Relaxed structures: amorphous Si94Zr6 oxynitride with 57% N

A learned potential made each cell by melting and quenching, and DFT then relaxed it at 0 K.

A cell of the glass, with its volume free (N34O25Si36Zr2), relaxed in r2SCAN+rVV10:
97
Lattice="10.6523 0 0 0 10.6523 0 0 0 10.6523" pbc="T T T"
Si 4.547 9.678 0.116
N 7.826 10.073 0.101
Si 7.225 8.453 0.244
Si 0.545 3.586 0.324
N 7.408 2.262 0.401
N 5.235 0.521 0.532
O 0.78 2.018 0.63
Si 6.451 3.701 0.646
Si 4.071 1.779 0.715
O 4.906 3.178 0.81
O 3.057 9.499 0.776
N 5.524 8.485 0.857
Si 6.986 0.641 1.009
Si 2.397 7.97 0.971
N 0.644 7.908 1.094
O 8.006 7.404 1.246
O 0.846 4.283 1.791
O 6.64 4.685 1.934
Si 1.176 1.188 1.952
N 2.902 1.475 1.976
O 0.419 10.409 1.966
N 3.418 7.266 2.215
Si 0.116 8.86 2.407
Si 4.947 8.197 2.494
N 7.203 0.283 2.727
Si 8.029 7.409 2.84
O 5.016 2.236 3.319
O 8.142 3.054 3.288
Si 1.016 3.706 3.327
Si 7.398 4.484 3.339
N 6.473 8.098 3.322
N 9.353 8.413 3.279
N 0.564 1.966 3.413
Si 3.417 2.176 3.452
O 1.273 8.481 3.486
N 8.318 5.896 3.574
O 2.632 3.606 3.697
Si 2.72 7.883 3.686
N 3.954 9.045 3.824
Si 6.931 9.67 3.902
Zr 6.806 1.844 4.16
O 6.267 4.166 4.534
N 0.187 4.602 4.485
O 5.715 10.548 4.716
Si 0.129 1.039 4.814
N 3.028 1.099 4.757
Si 9.449 5.671 4.827
Si 4.074 10.357 4.894
O 2.572 6.96 4.99
Si 9.535 8.783 5.002
N 10.541 10.129 5.099
N 7.91 9.296 5.286
N 8.747 4.346 5.776
N 9.767 7.133 5.803
O 4.6 2.692 5.945
Si 5.362 4.126 5.885
O 4.442 5.44 5.857
N 7.62 1.26 6.024
Si 10.381 3.783 5.972
N 10.388 2.068 6.137
Si 3.355 6.545 6.304
Si 3.457 1.586 6.393
Si 7.535 10.277 6.643
N 3.861 10.546 6.66
O 4.148 7.867 7.038
Si 8.941 1.539 7.112
N 0.133 4.844 7.219
N 6.323 3.993 7.252
Si 8.013 4.201 7.312
Si 9.806 6.341 7.413
O 6.239 9.629 7.376
O 2.632 2.388 7.547
N 2.482 6.072 7.637
Si 4.68 9.377 7.566
N 8.751 10.592 7.835
N 8.324 5.732 7.957
N 8.608 2.835 8.211
Si 1.135 5.361 8.449
O 5.736 6.243 8.438
Si 5.629 4.54 8.687
N 0.072 6.708 8.842
Si 2.874 3.161 9.029
N 4.041 4.376 9.022
Zr 3.788 6.664 9.029
Si 7.294 6.294 9.145
O 4.385 9.222 9.168
N 7.549 7.86 9.421
Si 9.078 10.294 9.521
N 1.494 4.084 9.597
O 10.343 9.251 9.642
O 9.573 1.142 9.926
Si 8.743 2.537 9.933
O 3.228 1.888 9.968
N 6.779 4.707 9.95
N 2.252 7.442 10.019
Si 0.5 7.876 9.996
O 9.633 3.759 10.577

A cell of the glass, with its volume free (N34O27Si36Zr3), relaxed in r2SCAN+rVV10:
100
Lattice="10.6529 0 0 0 10.6529 0 0 0 10.6529" pbc="T T T"
N 8.981 2.695 0.002
N 3.319 7.228 0.086
Si 1.451 0.914 0.325
Si 8.263 4.284 0.431
O 4.739 1.236 0.529
N 9.21 5.883 0.634
O 7.425 10.01 0.803
O 10.577 0.574 0.898
Si 9.516 1.756 1.396
N 2.274 1.838 1.519
N 7.025 4.164 1.501
Si 4.305 7.337 1.524
N 5.534 8.577 1.836
Si 3.993 1.754 1.912
Si 5.482 4.342 1.934
O 10.427 2.936 2.033
O 4.827 5.864 1.972
O 8.509 8.04 2.018
Si 9.443 6.718 2.144
Si 7.237 9.053 2.127
N 4.503 3.192 2.544
N 3.14 8.221 2.452
Si 1.24 2.649 2.596
O 8.656 1.234 2.678
Si 4.359 9.389 2.858
N 4.198 0.409 2.975
O 1.658 4.145 3.017
N 0.254 7.226 3.297
N 8.938 5.613 3.379
Si 1.985 7.675 3.613
N 7.377 9.834 3.694
O 0.968 1.632 3.888
Si 7.961 0.763 4.084
O 2.589 6.199 4.1
O 6.971 7.288 4.068
N 4.991 9.136 4.45
Si 1.881 4.783 4.469
Si 7.712 5.926 4.538
Si 10.091 6.239 4.501
N 6.666 1.816 4.551
O 2.421 8.849 4.718
Si 6.646 8.687 4.813
Zr 4.872 0.64 4.917
N 6.419 4.874 5.049
Si 1.681 1.734 5.312
O 0.5 5.265 5.293
N 2.18 3.371 5.433
Si 6.451 3.204 5.475
N 8.789 0.705 5.687
N 3.056 0.926 5.747
Si 3.943 8.419 5.653
N 8.878 6.345 5.775
O 5.192 7.243 5.864
O 3.878 5.057 6.062
Si 5.347 5.701 6.172
N 4.964 2.756 6.407
O 2.885 7.407 6.362
N 7.104 8.929 6.448
O 0.797 0.898 6.516
Si 3.431 3.585 6.518
O 7.658 3.133 6.646
N 4.51 9.695 6.824
Si 9.982 0.27 6.894
Si 8.014 1.581 6.971
N 10.022 9.295 7.433
O 6.471 0.906 7.453
Zr 9.842 5.541 7.483
Zr 2.761 10.612 7.502
Si 8.379 8.666 7.589
O 5.927 5.45 7.664
N 0.686 6.827 7.821
Si 2.315 7.14 7.763
Si 6.037 9.725 7.769
Si 5.259 2.015 7.947
O 2.803 3.433 7.999
N 9.277 1.374 8.077
O 3.228 6.018 8.416
N 10.647 3.899 8.523
O 2.543 8.607 8.529
N 3.993 1.138 8.602
N 8.968 7.284 8.61
Si 10.559 8.096 8.719
N 7.539 9.568 8.713
O 5.987 3.044 8.928
Si 1.591 3.515 9.115
Si 6.119 4.661 9.065
Si 10.006 2.43 9.241
N 7.71 5.003 9.532
N 5.283 9.675 9.502
N 1.036 1.934 9.626
Si 3.393 5.686 9.978
Si 8.228 6.581 10.032
Si 4.214 0.217 10.056
O 4.901 5.052 10.091
O 2.252 4.527 10.249
N 0.539 8.376 10.215
Si 2.189 8.583 10.232
Si 6.796 9.219 10.168
O 7.002 7.58 10.414
N 2.597 10.282 10.494

A cell of the glass, with its volume free (N34O25Si36Zr2), relaxed in r2SCAN+rVV10:
97
Lattice="10.5383 0 0 0 10.5383 0 0 0 10.5383" pbc="T T T"
O 9.723 10.521 0.031
Si 1.16 5.014 0.083
Si 10.348 9.012 0.083
N 2.289 1.426 0.196
O 6.162 9.54 0.177
Si 6.303 0.817 0.387
Si 0.727 2.168 0.394
Si 3.165 6.395 0.645
O 3.717 9.745 0.699
N 1.467 6.525 0.861
Si 7.513 8.414 0.885
O 6.605 7.057 0.982
N 0.612 3.761 1.086
N 5.404 4.241 1.083
O 7.615 1.335 1.172
N 4.977 1.548 1.177
Si 3.415 0.718 1.258
Si 8.99 0.497 1.423
O 0.495 8.864 1.573
N 10.226 1.624 1.798
Si 5.746 5.853 1.776
N 4.133 6.502 2.026
Si 0.742 7.344 2.13
N 8.1 9.577 2.13
Si 5.296 2.951 2.259
Si 10.411 3.213 2.519
N 2.911 0.729 2.909
O 9.921 6.849 2.935
O 9.034 3.959 2.951
N 6.645 5.657 3.234
O 3.538 8.757 3.35
N 5.643 0.083 3.539
N 6.494 3.045 3.534
N 4.069 3.122 3.494
N 1.719 6.92 3.505
Si 3.386 7.149 3.454
O 6.43 8.156 3.547
Si 7.078 9.645 3.558
Si 2.604 2.259 3.694
N 1.101 3.216 3.741
Si 7.617 4.298 3.689
Si 3.996 10.185 3.875
Si 6.028 6.818 4.349
Si 0.24 6.859 4.385
N 4.366 6.536 4.674
Si 5.245 3.119 4.815
O 0.052 8.331 5.003
Si 5.906 0.351 5.238
O 2.738 1.818 5.238
Si 1.055 4.172 5.212
N 7.537 10.224 5.162
O 7.903 4.568 5.263
N 10.441 5.467 5.348
O 2.432 4.944 5.433
N 4.356 10.179 5.638
O 0.521 0.437 5.673
O 5.705 1.858 5.745
O 6.545 6.983 5.828
Si 3.823 5.553 5.973
N 4.852 4.166 6.174
Si 0.475 9.387 6.198
Si 1.523 1.567 6.283
Si 9.001 5.154 6.305
O 0.898 3.056 6.409
N 2.087 9.036 6.673
Si 8.348 10.019 6.766
Si 3.372 10.161 7.063
N 8.537 6.477 7.249
Si 7.151 7.458 7.212
O 9.367 3.934 7.294
N 9.74 9.208 7.258
O 8.277 0.984 7.407
N 3.627 6.38 7.443
O 7.202 9.061 7.432
N 2.435 1.011 7.609
O 6.682 3.041 7.747
Si 5.181 3.611 7.809
Zr 2.461 7.944 8.32
Si 7.654 2.006 8.483
O 6.167 7.228 8.466
N 4.019 9.472 8.496
Si 10.048 3.673 8.749
Si 4.812 6.398 8.656
Zr 9.701 7.211 8.788
Si 2.473 1.958 9.034
N 4.015 2.782 8.953
N 5.326 4.861 8.994
N 0.805 2.589 9.206
N 0.031 5.241 9.322
O 6.602 1.142 9.394
O 8.766 2.797 9.391
N 0.782 8.376 9.397
N 4.049 7.352 9.979
Si 4.548 9.044 10.03
Si 4.377 4.038 10.148
N 2.917 4.862 10.435
N 8.852 8.076 10.45

A cell of the glass, with its volume free (N34O25Si36Zr2), relaxed in r2SCAN+rVV10:
97
Lattice="10.6897 0 0 0 10.6897 0 0 0 10.6897" pbc="T T T"
Si 7.552 0.437 0.092
Zr 4.957 2.955 0.053
Si 10.171 2.318 0.207
O 8.859 1.368 0.271
O 3.33 7.69 0.277
N 6.135 1.262 0.383
N 7.391 4.981 0.391
Si 2.366 0.837 0.544
Si 7.294 6.586 0.698
Si 0.467 9.67 0.673
O 10.074 6.042 0.955
Si 0.628 4.969 1.088
N 4.693 9.474 1.184
N 2.021 10.008 1.276
N 0.266 3.236 1.485
N 7.376 10.11 1.498
Si 5.749 0.057 1.59
Si 3.178 8.833 1.622
Si 8.373 8.765 1.577
O 2.588 1.981 1.666
O 4.832 4.032 1.702
O 9.899 9.408 1.695
N 7.689 7.35 2.246
O 1.399 5.633 2.347
Si 1.419 2.555 2.643
O 5.092 0.942 2.754
O 2.824 8.143 3.004
Si 4.999 4.636 3.215
O 6.382 5.454 3.499
O 2.142 3.635 3.605
N 0.914 1.365 3.744
Si 2.164 5.254 3.747
N 3.777 5.742 3.684
Si 6.709 7.082 3.676
N 5.428 8.102 3.661
Si 3.986 7.451 3.995
O 4.911 3.278 4.131
Si 4.993 1.683 4.18
O 10.334 3.831 4.889
Si 10.655 2.215 5
N 3.786 0.748 5.074
Si 2.049 0.791 5.064
O 7.5 7.362 5.106
N 6.257 1.158 5.178
N 1.485 5.81 5.253
N 9.254 1.399 5.441
O 3.414 7.706 5.506
O 1.544 10.009 5.576
Si 7.64 1.805 5.933
Si 0.094 5.045 5.92
O 8.832 9.443 5.931
Si 5.145 0.156 6.088
N 1.287 1.963 6.081
Si 7.516 8.506 6.248
O 7.396 3.362 6.258
O 9.593 6.095 6.265
Si 2.361 6.873 6.401
Si 9.249 0.141 6.681
N 6.169 9.505 6.659
Si 1.286 9.558 7.133
O 5.403 4.707 7.179
Si 1.627 3.007 7.328
O 3.176 3.399 7.281
N 7.873 0.911 7.393
N 0.531 4.314 7.428
N 1.41 7.914 7.374
Si 6.81 4.067 7.584
N 3.093 6.081 7.749
Si 8.908 6.375 7.716
N 10.561 10.51 7.72
N 5.037 0.719 7.768
N 7.932 7.785 7.81
Si 3.971 4.662 7.944
Si 6.604 10.645 7.972
N 7.977 5.078 8.229
N 2.264 10.494 8.245
O 1.2 2.28 8.735
Si 3.836 0.125 8.842
Si 0.905 0.686 8.788
N 10.146 6.301 8.93
O 6.771 3.2 9.077
Si 0.099 4.672 9.066
O 4.392 9.267 9.18
Zr 2.002 6.991 9.296
Si 7.415 8.312 9.369
N 7.281 10.024 9.419
O 4.237 4.302 9.493
Si 7.998 4.231 9.749
N 9.647 3.559 9.805
N 3.571 1.188 10.146
N 1.352 5.097 10.2
N 6.147 7.484 10.276
N 0.567 8.329 10.35
Si 10.06 7.136 10.427
Si 4.798 8.444 10.512
N 0.594 0.749 10.565
N 8.515 7.847 10.654

A cell of the glass, with its volume free (N34O27Si37Zr2), relaxed in r2SCAN+rVV10:
100
Lattice="10.6125 0 0 0 10.6125 0 0 0 10.6125" pbc="T T T"
N 8.45 4.728 0.077
Si 9.19 8.63 0.227
O 5.279 8.737 0.233
Si 7.76 3.151 0.37
Si 4.535 3.5 0.385
O 2.473 8.663 0.634
Si 10.502 1.643 0.92
N 8.787 1.912 0.996
O 0.61 3.062 1.083
N 6.205 3.173 1.115
Si 2.76 5.723 1.091
N 3.138 4.039 1.248
N 9.5 7.232 1.21
O 9.18 9.933 1.223
Si 8.305 5.935 1.296
N 6.635 6.425 1.383
N 6.561 10.611 1.488
Si 8.162 0.49 1.755
N 3.952 6.727 1.845
Si 1.617 3.868 2.024
N 1.221 5.567 1.962
Si 3.281 8.311 2.033
O 0.329 0.855 2.32
Si 10.365 6.359 2.494
O 4.172 9.534 2.528
O 4.687 1.531 2.601
O 9.047 5.316 2.638
Si 5.375 6.037 2.564
Si 5.723 2.835 2.706
Si 5.32 0.005 2.76
N 5.141 4.417 3.203
O 2.169 8.089 3.179
N 8.51 0.689 3.418
O 1.717 3.388 3.563
Si 10.158 0.362 3.653
O 5.73 6.92 3.899
N 10.545 7.038 4.089
N 6.467 2.52 4.239
Si 1.615 7.241 4.429
N 5.974 10.382 4.372
Si 7.277 0.998 4.612
O 2.308 5.777 4.71
Si 5.342 3.839 4.83
Si 2.278 4.142 4.892
N 0.296 10.274 4.851
Si 6.425 6.572 5.313
Si 9.585 6.858 5.545
N 3.776 3.561 5.554
N 6.35 4.914 5.653
N 7.943 7.128 5.686
O 1.798 8.184 5.742
O 8.123 0.468 5.873
O 9.924 5.301 5.997
Si 5.572 9.997 6.02
Si 0.603 9.306 6.134
N 1.381 3.506 6.247
O 5.549 7.459 6.456
N 4.01 9.455 6.615
O 5.839 0.851 6.73
N 10.09 8.11 6.77
N 7.662 2.643 6.971
Si 2.891 3.06 7.03
Si 0.212 4.455 7.048
Si 6.903 4.116 7.056
O 6.878 9.388 7.058
Si 2.853 10.599 7.283
Si 7.519 0.379 7.45
Si 4.213 7.849 7.427
N 3.379 1.515 7.515
N 1.193 10.293 7.524
N 3.772 6.201 7.748
O 1.022 5.676 7.791
Zr 7.633 7.517 7.834
O 7.789 5.246 7.873
N 5.498 3.951 7.979
N 9.163 0.82 8.188
Si 8.767 2.478 8.202
N 9.906 3.776 8.361
Si 10.505 7.796 8.433
Zr 5.377 1.922 8.506
O 2.772 3.915 8.458
Si 2.432 5.514 8.552
Si 5.073 5.42 8.697
O 1.487 7.917 8.65
Si 10.536 0.062 8.856
N 9.378 6.689 8.948
O 3.789 8.56 8.882
N 6.573 0.302 9.126
Si 8.967 5.081 9.086
N 6.065 6.775 9.051
O 7.623 2.743 9.422
N 10.1 9.135 9.455
Si 2.597 7.916 9.814
O 0.438 0.971 10.138
N 2.493 6.234 10.116
O 4.312 2.161 10.155
O 4.796 4.905 10.224
N 7.586 8.537 10.226
Si 6.45 9.906 10.466
Si 6.28 7.439 10.609

A cell of the glass, with its volume free (N36O26Si37Zr3), relaxed in r2SCAN+rVV10:
102
Lattice="10.7528 0 0 0 10.7528 0 0 0 10.7528" pbc="T T T"
O 6.005 8.365 0.278
N 6.337 2.206 0.406
O 2.964 3.993 0.438
N 0.704 8.41 0.397
Si 6.167 0.556 0.537
O 2.489 1.386 0.497
Si 3.056 10.615 0.804
Si 10.509 1.934 0.852
N 0.034 0.248 1.01
Si 1.02 6.841 1.01
N 8.869 2.25 1.099
O 4.685 10.718 1.064
Zr 5.263 3.771 1.244
O 8.646 7.916 1.206
Si 2.397 2.803 1.436
Si 0.523 9.549 1.65
N 0.676 3.146 1.712
Si 5.662 9.069 1.671
O 2.464 6.917 1.818
N 6.889 10.329 1.86
N 10.519 6.226 2.037
N 2.272 9.832 2.174
O 6.525 4.871 2.305
N 3.728 2.666 2.476
Si 10.608 4.588 2.633
Si 9.436 7.497 2.563
Si 3.183 8.051 2.715
N 4.793 8.256 2.73
Si 8.599 2.439 2.798
N 10.319 8.976 2.968
N 6.968 2.163 3.232
N 9.02 4.079 3.186
Si 7.404 0.419 3.272
N 9.115 0.82 3.465
Si 7.644 5.203 3.468
N 8.254 6.847 3.627
O 0.807 4.78 3.909
Si 2.281 10.058 3.941
Si 3.592 1.988 4.066
Si 10.091 10.283 4.13
N 2.449 8.365 4.192
N 3.614 0.255 4.426
N 0.892 0.026 4.649
N 2.023 2.465 4.622
O 3.378 4.798 4.724
N 6.717 0.272 4.82
Si 6.443 1.979 4.892
O 4.903 2.467 4.932
Si 1.881 4.122 4.883
N 6.81 5.445 5.037
Si 7.404 7.098 5.134
O 6.462 8.446 5.3
O 9.294 9.55 5.345
Si 1.424 1.302 5.783
Si 2.474 7.929 5.835
O 0.947 7.5 6.149
Si 6.501 9.908 6.064
N 7.164 2.88 6.156
Si 3.713 10.681 6.193
Si 3.413 5.22 6.343
O 3.55 6.822 6.313
Si 6.406 4.461 6.387
N 1.736 4.596 6.519
N 8.354 7.303 6.519
O 2.935 9.308 6.511
N 2.799 1.132 6.823
Si 8.947 8.911 6.791
O 5.183 10.44 6.813
O 0.407 1.624 6.977
O 9.787 3.589 7.068
N 4.85 4.556 7.088
N 7.688 9.987 7.356
Si 8.301 3.109 7.461
Si 0.379 4.418 7.632
Si 0.517 7.412 7.737
N 7.572 4.751 7.759
Si 8.668 6.233 7.812
N 10.345 5.942 7.91
O 10.09 8.604 7.868
Zr 1.861 1.696 8.574
N 1.805 7.662 8.691
Si 7.804 0.259 8.775
N 7.987 2.012 8.799
Si 4.44 4.15 8.751
O 3.766 2.687 8.941
N 1.106 3.699 8.972
O 3.267 5.29 8.965
N 1.12 10.464 9.177
N 7.825 6.729 9.252
Si 7.105 5.191 9.479
Si 1.705 8.936 9.68
N 8.964 10.254 9.735
O 6.494 10.675 9.797
O 10.577 1.796 9.945
Si 2.076 4.695 9.881
Si 10.496 0.103 10.012
N 5.594 4.613 9.951
O 8.154 4.254 10.328
Zr 7.851 8.493 10.335
O 3.099 9.489 10.421
Si 7.886 2.658 10.495
O 1.149 5.733 10.644
